Relaxed structures: I41/amd Sn(110) on C2/c Y2SiO5(20-1)

9 cells of Sn(110) on 2 of Y2SiO5(20-1), with [001] along [112]; the film is strained by +1.4% and −0.1% in the plane and −0.4% along its normal. The learned potential PET-MAD placed the film on the substrate, for up to three pairs of terminations. DFT then relaxed up to 6 Å on each side of the interface, with the rest of the substrate held and the rest of the film rigid, and the same atoms of each slab alone.

The interface (O120Si24Sn54Y48), relaxed in r2SCAN+rVV10:
246
Lattice="3.352 8.9375 0 -13.4079 0 0 0 0 46.08" pbc="T T F"
O -10.277 0.918 6.714
O -3.573 0.918 6.714
O -6.355 5.807 7.266
O 0.349 5.807 7.266
O -9.823 3.387 7.748
O -3.119 3.387 7.748
Y -8.45 5.235 7.653
Y -1.746 5.235 7.653
O -8.474 7.508 7.67
O -1.77 7.508 7.67
Y -6.342 7.988 7.842
Y 0.362 7.988 7.842
Si -10.653 1.951 7.866
Si -3.949 1.951 7.866
O -4.179 8.719 8.09
O 2.525 8.719 8.09
O -12.184 2.347 8.339
O -5.48 2.347 8.339
Y -7.786 1.935 8.733
Y -1.082 1.935 8.733
O -10.226 6.132 8.685
O -3.522 6.132 8.685
Si -9.748 7.705 8.662
Si -3.044 7.705 8.662
Y -5.256 4.76 8.821
Y 1.448 4.76 8.821
O -9.981 1.187 9.197
O -3.277 1.187 9.197
O -7.466 4.146 9.202
O -0.762 4.146 9.202
O -5.898 6.858 9.819
O 0.806 6.858 9.819
O -9.216 8.215 10.105
O -2.512 8.215 10.105
O -7.316 1.834 10.767
O -0.612 1.834 10.767
Y -11.694 1.258 10.911
Y -4.99 1.258 10.911
O -11.955 3.858 11.092
O -5.251 3.858 11.092
Y -7.518 4.036 11.438
Y -0.814 4.036 11.438
Si -6.113 7.222 11.372
Si 0.591 7.222 11.372
O -9.569 4.965 11.539
O -2.865 4.965 11.539
O -6.775 8.68 11.648
O -0.071 8.68 11.648
O -10.047 2.421 11.995
O -3.344 2.421 11.995
O -7.142 6.15 12.025
O -0.438 6.15 12.025
Si -10.667 3.924 12.128
Si -3.963 3.924 12.128
Y -9.207 7.116 12.113
Y -2.503 7.116 12.113
O -4.766 7.293 12.323
O 1.938 7.293 12.323
Y -8.346 0.92 12.515
Y -1.642 0.92 12.515
O -12.759 0.375 12.723
O -6.055 0.375 12.723
O -7.686 2.968 13.388
O -0.982 2.968 13.388
O -11.038 4.363 13.636
O -4.334 4.363 13.636
O -9.407 6.956 14.301
O -2.703 6.956 14.301
Y -4.994 6.412 14.509
Y 1.71 6.412 14.509
O -8.118 0.038 14.701
O -1.414 0.038 14.701
Y -12.559 0.216 14.911
Y -5.855 0.216 14.911
Si -7.315 3.407 14.896
Si -0.611 3.407 14.896
O -10.494 1.182 14.999
O -3.79 1.182 14.999
O -6.695 4.911 15.029
O 0.009 4.911 15.029
O -6.713 7.564 15.534
O -0.009 7.564 15.534
O -6.266 2.356 15.564
O 0.438 2.356 15.564
Si -9.445 0.131 15.667
Si -2.741 0.131 15.667
Y -10.905 3.322 15.653
Y -4.201 3.322 15.653
O -8.642 3.5 15.863
O -1.938 3.5 15.863
Y -8.414 6.064 16.055
Y -1.71 6.064 16.055
O -10.705 5.519 16.263
O -4.001 5.519 16.263
O -9.074 8.112 16.928
O -2.37 8.112 16.928
O -9.074 0.57 17.175
O -2.37 0.57 17.175
O -10.705 3.162 17.84
O -4.001 3.162 17.84
Y -8.414 2.618 18.048
Y -1.71 2.618 18.048
O -8.642 5.182 18.24
O -1.938 5.182 18.24
Si -9.445 8.551 18.435
Si -2.741 8.551 18.435
Y -10.905 5.36 18.45
Y -4.201 5.36 18.45
O -6.266 6.325 18.538
O 0.438 6.325 18.538
O -6.713 1.117 18.569
O -0.009 1.117 18.569
O -6.695 3.771 19.073
O 0.009 3.771 19.073
O -10.494 7.5 19.104
O -3.79 7.5 19.104
Si -7.315 5.274 19.207
Si -0.611 5.274 19.207
Y -5.855 8.466 19.192
Y 0.849 8.466 19.192
O -8.118 8.643 19.402
O -1.414 8.643 19.402
Y -11.698 2.27 19.594
Y -4.994 2.27 19.594
O -9.407 1.725 19.802
O -2.703 1.725 19.802
O -11.038 4.318 20.467
O -4.334 4.318 20.467
O -7.686 5.713 20.714
O -0.982 5.713 20.714
O -6.055 8.306 21.379
O 0.649 8.306 21.379
Y -8.346 7.761 21.587
Y -1.642 7.761 21.587
O -11.47 1.388 21.779
O -4.766 1.388 21.779
Y -9.211 1.559 21.977
Y -2.468 1.555 21.966
O -7.135 2.527 21.987
Si -10.658 4.748 21.983
Si -3.938 4.755 21.966
O -0.406 2.564 22.059
O -10.054 6.258 22.093
O -3.343 6.267 22.109
O -0.061 0.012 22.475
O -9.57 3.706 22.593
O -2.868 3.716 22.609
O -3.381 8.927 22.596
Si -12.807 1.478 22.739
Si -6.111 1.49 22.704
Y -7.53 4.644 22.671
Y -0.805 4.659 22.718
O -5.269 4.825 22.932
O 1.462 4.811 23.017
Y -5.058 7.42 23.132
Y 1.701 7.429 23.178
O -7.336 6.841 23.309
O -0.642 6.849 23.348
O -9.205 0.476 23.961
O -2.374 0.517 23.962
O -5.837 1.961 24.224
O -12.548 1.844 24.299
O -7.377 4.551 24.9
O -0.665 4.495 24.973
O -9.782 7.624 25.024
Y -5.098 3.993 25.091
Y -11.848 3.947 25.265
O -5.38 6.462 25.309
Si -2.87 0.987 25.426
Y -7.654 6.734 25.401
Si -9.59 0.985 25.451
O -10.137 2.531 25.503
O -3.464 2.511 25.467
O 1.316 6.482 25.474
Y -0.991 6.723 25.454
O -3.083 7.71 25.519
O -0.636 8.879 25.946
O -3.231 5.187 25.987
Si -10.621 6.739 26.135
O -7.356 8.899 26.064
Y -6.042 0.878 26.174
O -9.939 5.254 26.204
Si -4.037 6.604 26.237
Y -12.864 0.727 26.281
O -8.208 1.176 26.298
O -1.585 1.205 26.398
Y -8.365 3.499 26.521
Y -1.738 3.484 26.576
O -6.112 3.033 26.86
O 0.522 2.876 26.963
O -10.432 7.697 27.439
O -4.387 6.835 27.776
Sn -4.911 2.851 28.735
Sn -0.508 6.074 28.678
Sn -7.604 5.673 29.011
Sn 0.24 3.178 29.242
Sn -3.535 5.555 29.221
Sn -6.84 8.55 29.307
Sn -2.085 8.831 29.252
Sn -9.078 2.393 29.382
Sn 1.991 7.753 29.407
Sn -12.575 0.461 30.821
Sn -6.714 3.029 31.098
Sn -9.711 6.008 31.087
Sn -7.787 0.041 31.175
Sn -3.4 0.325 31.233
Sn -5.643 6.055 31.235
Sn -2.221 3.05 31.278
Sn -10.977 3.248 31.305
Sn -1.017 5.978 31.532
Sn -7.601 7.505 33.003
Sn 1.476 7.313 33.114
Sn -0.672 1.367 33.229
Sn -9.563 1.328 33.295
Sn -5.131 1.5 33.29
Sn -8.454 4.305 33.307
Sn -3.998 4.388 33.285
Sn -2.85 7.444 33.309
Sn 0.508 4.252 33.353
Sn -11.811 1.557 35.318
Sn -7.342 1.557 35.318
Sn -2.873 1.557 35.318
Sn -10.694 4.536 35.318
Sn -6.225 4.536 35.318
Sn -1.755 4.536 35.318
Sn -9.576 7.515 35.318
Sn -5.107 7.515 35.318
Sn -0.638 7.515 35.318
Sn -10.138 0.05 37.433
Sn -5.668 0.05 37.433
Sn -1.199 0.05 37.433
Sn -9.021 3.029 37.433
Sn -4.551 3.029 37.433
Sn -0.082 3.029 37.433
Sn -7.903 6.008 37.433
Sn -3.434 6.008 37.433
Sn 1.035 6.008 37.433
Sn -12.369 0.085 39.397
Sn -7.9 0.085 39.397
Sn -3.431 0.085 39.397
Sn -11.252 3.064 39.397
Sn -6.783 3.064 39.397
Sn -2.314 3.064 39.397
Sn -10.135 6.043 39.397
Sn -5.665 6.043 39.397
Sn -1.196 6.043 39.397

The strained slab of I41/amd Sn(110) alone (Sn54), relaxed in r2SCAN+rVV10:
54
Lattice="3.352 8.9375 0 -13.4079 0 0 0 0 24" pbc="T T F"
Sn -10.288 0.886 6.883
Sn -5.818 0.886 6.883
Sn -1.348 0.886 6.884
Sn -9.171 3.865 6.883
Sn -4.701 3.866 6.883
Sn -0.232 3.865 6.883
Sn -8.053 6.845 6.883
Sn -3.583 6.845 6.883
Sn 0.885 6.845 6.883
Sn -12.622 0.154 8.836
Sn -8.152 0.155 8.835
Sn -3.683 0.155 8.835
Sn -11.505 3.133 8.835
Sn -7.035 3.135 8.835
Sn -2.566 3.134 8.835
Sn -10.388 6.112 8.835
Sn -5.918 6.114 8.835
Sn -1.448 6.113 8.835
Sn -9.586 2.093 10.94
Sn -5.116 2.094 10.94
Sn -0.647 2.095 10.94
Sn -8.469 5.072 10.939
Sn -3.999 5.074 10.94
Sn 0.47 5.073 10.94
Sn -7.352 8.051 10.94
Sn -2.882 8.053 10.94
Sn 1.588 8.053 10.94
Sn -11.866 1.679 13.01
Sn -7.397 1.679 13.01
Sn -2.928 1.679 13.01
Sn -10.749 4.658 13.01
Sn -6.28 4.658 13.01
Sn -1.811 4.658 13.01
Sn -9.632 7.638 13.01
Sn -5.163 7.638 13.01
Sn -0.693 7.638 13.01
Sn -10.193 0.172 15.125
Sn -5.724 0.172 15.125
Sn -1.255 0.172 15.125
Sn -9.076 3.151 15.125
Sn -4.607 3.151 15.125
Sn -0.137 3.151 15.125
Sn -7.958 6.131 15.125
Sn -3.489 6.131 15.125
Sn 0.98 6.131 15.125
Sn -12.425 0.207 17.09
Sn -7.955 0.207 17.09
Sn -3.486 0.207 17.09
Sn -11.307 3.186 17.09
Sn -6.838 3.186 17.09
Sn -2.369 3.186 17.09
Sn -10.19 6.165 17.09
Sn -5.721 6.165 17.09
Sn -1.252 6.165 17.09
